Relaxed structures from a DFT study of CH2CO adsorbed on Ir(111)

They can include metastable forms and reference structures, such as a clean host or a free molecule. Learned potentials proposed many of the starting structures, and made any amorphous part.

A slab (C2H2Ir96O), relaxed in rev-vdW-DF2 with the first 64 atoms held:
101
Lattice="10.9144 0 0 -5.4572 9.4522 0 0 0 27.5" pbc="T T F"
Ir 1.364 0.788 6
Ir 4.093 0.788 6
Ir 6.822 0.788 6
Ir 9.55 0.788 6
Ir 0 3.151 6
Ir 2.729 3.151 6
Ir 5.457 3.151 6
Ir 8.186 3.151 6
Ir -1.364 5.514 6
Ir 1.364 5.514 6
Ir 4.093 5.514 6
Ir 6.822 5.514 6
Ir -2.729 7.877 6
Ir 0 7.877 6
Ir 2.729 7.877 6
Ir 5.457 7.877 6
Ir 0 0 8.228
Ir 2.729 0 8.228
Ir 5.457 0 8.228
Ir 8.186 0 8.228
Ir -1.364 2.363 8.228
Ir 1.364 2.363 8.228
Ir 4.093 2.363 8.228
Ir 6.822 2.363 8.228
Ir -2.729 4.726 8.228
Ir 0 4.726 8.228
Ir 2.729 4.726 8.228
Ir 5.457 4.726 8.228
Ir -4.093 7.089 8.228
Ir -1.364 7.089 8.228
Ir 1.364 7.089 8.228
Ir 4.093 7.089 8.228
Ir 0 1.575 10.456
Ir 2.729 1.575 10.456
Ir 5.457 1.575 10.456
Ir 8.186 1.575 10.456
Ir -1.364 3.938 10.456
Ir 1.364 3.938 10.456
Ir 4.093 3.938 10.456
Ir 6.822 3.938 10.456
Ir -2.729 6.301 10.456
Ir 0 6.301 10.456
Ir 2.729 6.301 10.456
Ir 5.457 6.301 10.456
Ir -4.093 8.665 10.456
Ir -1.364 8.665 10.456
Ir 1.364 8.665 10.456
Ir 4.093 8.665 10.456
Ir 1.364 0.788 12.684
Ir 4.093 0.788 12.684
Ir 6.822 0.788 12.684
Ir 9.55 0.788 12.684
Ir 0 3.151 12.684
Ir 2.729 3.151 12.684
Ir 5.457 3.151 12.684
Ir 8.186 3.151 12.684
Ir -1.364 5.514 12.684
Ir 1.364 5.514 12.684
Ir 4.093 5.514 12.684
Ir 6.822 5.514 12.684
Ir -2.729 7.877 12.684
Ir 0 7.877 12.684
Ir 2.729 7.877 12.684
Ir 5.457 7.877 12.684
Ir 0.012 0.001 14.899
Ir 2.743 -0.001 14.927
Ir 4.085 2.345 14.915
Ir -1.355 2.363 14.901
Ir 1.374 2.355 14.912
Ir 6.819 2.356 14.898
Ir -2.719 4.73 14.9
Ir 0.006 4.724 14.909
Ir 2.733 4.716 14.898
Ir 5.46 4.718 14.902
Ir -4.081 7.091 14.898
Ir -1.359 7.092 14.895
Ir 1.364 7.09 14.899
Ir 4.097 7.086 14.896
Ir -0.01 9.444 14.903
Ir 2.729 9.449 14.902
Ir 0.003 1.569 17.078
Ir 5.502 1.586 17.066
Ir 8.204 1.57 17.08
Ir -1.354 3.935 17.082
Ir 1.377 3.94 17.082
Ir 4.107 3.944 17.08
Ir 6.839 3.934 17.081
Ir -2.721 6.291 17.076
Ir 0.015 6.297 17.082
Ir 2.74 6.296 17.079
Ir 5.466 6.289 17.083
Ir -4.121 8.64 17.073
Ir 1.382 8.656 17.082
Ir 4.1 8.656 17.078
Ir 2.74 1.578 17.196
Ir -1.351 8.657 17.213
C 3.047 1.039 19.215
C -1.683 9.173 19.183
H 2.089 0.92 19.745
H 3.665 1.789 19.736
O -1.331 8.486 20.102

A slab (C2H2Ir96O), relaxed in rev-vdW-DF2 with the first 64 atoms held:
101
Lattice="10.9144 0 0 -5.4572 9.4522 0 0 0 27.5" pbc="T T F"
Ir 1.364 0.788 6
Ir 4.093 0.788 6
Ir 6.822 0.788 6
Ir 9.55 0.788 6
Ir 0 3.151 6
Ir 2.729 3.151 6
Ir 5.457 3.151 6
Ir 8.186 3.151 6
Ir -1.364 5.514 6
Ir 1.364 5.514 6
Ir 4.093 5.514 6
Ir 6.822 5.514 6
Ir -2.729 7.877 6
Ir 0 7.877 6
Ir 2.729 7.877 6
Ir 5.457 7.877 6
Ir 0 0 8.228
Ir 2.729 0 8.228
Ir 5.457 0 8.228
Ir 8.186 0 8.228
Ir -1.364 2.363 8.228
Ir 1.364 2.363 8.228
Ir 4.093 2.363 8.228
Ir 6.822 2.363 8.228
Ir -2.729 4.726 8.228
Ir 0 4.726 8.228
Ir 2.729 4.726 8.228
Ir 5.457 4.726 8.228
Ir -4.093 7.089 8.228
Ir -1.364 7.089 8.228
Ir 1.364 7.089 8.228
Ir 4.093 7.089 8.228
Ir 0 1.575 10.456
Ir 2.729 1.575 10.456
Ir 5.457 1.575 10.456
Ir 8.186 1.575 10.456
Ir -1.364 3.938 10.456
Ir 1.364 3.938 10.456
Ir 4.093 3.938 10.456
Ir 6.822 3.938 10.456
Ir -2.729 6.301 10.456
Ir 0 6.301 10.456
Ir 2.729 6.301 10.456
Ir 5.457 6.301 10.456
Ir -4.093 8.665 10.456
Ir -1.364 8.665 10.456
Ir 1.364 8.665 10.456
Ir 4.093 8.665 10.456
Ir 1.364 0.788 12.684
Ir 4.093 0.788 12.684
Ir 6.822 0.788 12.684
Ir 9.55 0.788 12.684
Ir 0 3.151 12.684
Ir 2.729 3.151 12.684
Ir 5.457 3.151 12.684
Ir 8.186 3.151 12.684
Ir -1.364 5.514 12.684
Ir 1.364 5.514 12.684
Ir 4.093 5.514 12.684
Ir 6.822 5.514 12.684
Ir -2.729 7.877 12.684
Ir 0 7.877 12.684
Ir 2.729 7.877 12.684
Ir 5.457 7.877 12.684
Ir 2.737 0.002 14.896
Ir 5.465 0.005 14.896
Ir -1.364 2.361 14.897
Ir 1.372 2.363 14.891
Ir 4.109 2.359 14.919
Ir 6.816 2.355 14.909
Ir 0.006 4.731 14.894
Ir 2.747 4.717 14.918
Ir 5.463 4.703 14.937
Ir 8.174 4.715 14.928
Ir -1.36 7.092 14.896
Ir 1.368 7.091 14.904
Ir 4.097 7.078 14.896
Ir 6.821 7.08 14.899
Ir -5.453 9.449 14.895
Ir 2.729 9.45 14.895
Ir 2.695 1.543 17.066
Ir 8.232 1.544 17.07
Ir 0.009 1.568 17.078
Ir -1.329 3.937 17.075
Ir 1.349 3.938 17.072
Ir 6.898 3.95 17.12
Ir -2.711 6.316 17.079
Ir 0.005 6.305 17.078
Ir 2.733 6.314 17.08
Ir 5.461 6.33 17.081
Ir -4.084 8.652 17.082
Ir -1.352 8.673 17.081
Ir 1.369 8.673 17.08
Ir 4.103 8.655 17.079
Ir 5.461 1.567 17.199
Ir 4.03 3.95 17.197
C 5.424 2.871 18.798
O 6.521 3.485 19.125
C 4.158 3.372 19.292
H 3.382 2.64 19.532
H 4.22 4.222 19.981

A slab (C2H2Ir96O), relaxed in rev-vdW-DF2 with the first 64 atoms held:
101
Lattice="10.9144 0 0 -5.4572 9.4522 0 0 0 27.5" pbc="T T F"
Ir 1.364 0.788 6
Ir 4.093 0.788 6
Ir 6.822 0.788 6
Ir 9.55 0.788 6
Ir 0 3.151 6
Ir 2.729 3.151 6
Ir 5.457 3.151 6
Ir 8.186 3.151 6
Ir -1.364 5.514 6
Ir 1.364 5.514 6
Ir 4.093 5.514 6
Ir 6.822 5.514 6
Ir -2.729 7.877 6
Ir 0 7.877 6
Ir 2.729 7.877 6
Ir 5.457 7.877 6
Ir 0 0 8.228
Ir 2.729 0 8.228
Ir 5.457 0 8.228
Ir 8.186 0 8.228
Ir -1.364 2.363 8.228
Ir 1.364 2.363 8.228
Ir 4.093 2.363 8.228
Ir 6.822 2.363 8.228
Ir -2.729 4.726 8.228
Ir 0 4.726 8.228
Ir 2.729 4.726 8.228
Ir 5.457 4.726 8.228
Ir -4.093 7.089 8.228
Ir -1.364 7.089 8.228
Ir 1.364 7.089 8.228
Ir 4.093 7.089 8.228
Ir 0 1.575 10.456
Ir 2.729 1.575 10.456
Ir 5.457 1.575 10.456
Ir 8.186 1.575 10.456
Ir -1.364 3.938 10.456
Ir 1.364 3.938 10.456
Ir 4.093 3.938 10.456
Ir 6.822 3.938 10.456
Ir -2.729 6.301 10.456
Ir 0 6.301 10.456
Ir 2.729 6.301 10.456
Ir 5.457 6.301 10.456
Ir -4.093 8.665 10.456
Ir -1.364 8.665 10.456
Ir 1.364 8.665 10.456
Ir 4.093 8.665 10.456
Ir 1.364 0.788 12.684
Ir 4.093 0.788 12.684
Ir 6.822 0.788 12.684
Ir 9.55 0.788 12.684
Ir 0 3.151 12.684
Ir 2.729 3.151 12.684
Ir 5.457 3.151 12.684
Ir 8.186 3.151 12.684
Ir -1.364 5.514 12.684
Ir 1.364 5.514 12.684
Ir 4.093 5.514 12.684
Ir 6.822 5.514 12.684
Ir -2.729 7.877 12.684
Ir 0 7.877 12.684
Ir 2.729 7.877 12.684
Ir 5.457 7.877 12.684
Ir 1.368 2.355 14.901
Ir 4.099 2.358 14.901
Ir 6.816 2.357 14.901
Ir 9.548 2.36 14.9
Ir 0 4.724 14.9
Ir 2.736 4.727 14.896
Ir 5.466 4.748 14.936
Ir 8.181 4.716 14.872
Ir -4.08 7.092 14.88
Ir -1.359 7.097 14.906
Ir 1.366 7.09 14.904
Ir 4.119 7.079 14.933
Ir -2.714 9.44 14.909
Ir -0.011 9.44 14.914
Ir 2.722 9.445 14.903
Ir 5.444 9.449 14.872
Ir 0.013 1.561 17.073
Ir 2.739 1.601 17.085
Ir 5.46 1.564 17.085
Ir 8.197 1.569 17.081
Ir -1.363 3.934 17.075
Ir 1.374 3.928 17.078
Ir 4.1 3.928 17.085
Ir 6.835 3.905 17.079
Ir -2.67 6.267 17.085
Ir 0.042 6.278 17.085
Ir 2.734 6.291 17.088
Ir -4.087 8.707 17.086
Ir 1.365 8.656 17.088
Ir 4.082 8.675 17.075
Ir 5.468 6.297 17.183
Ir -1.355 8.652 17.271
C -3.469 7.438 18.635
O 6.423 6.845 19.168
C -2.254 8.131 19.193
H -1.588 7.465 19.761
H -2.491 9.045 19.758
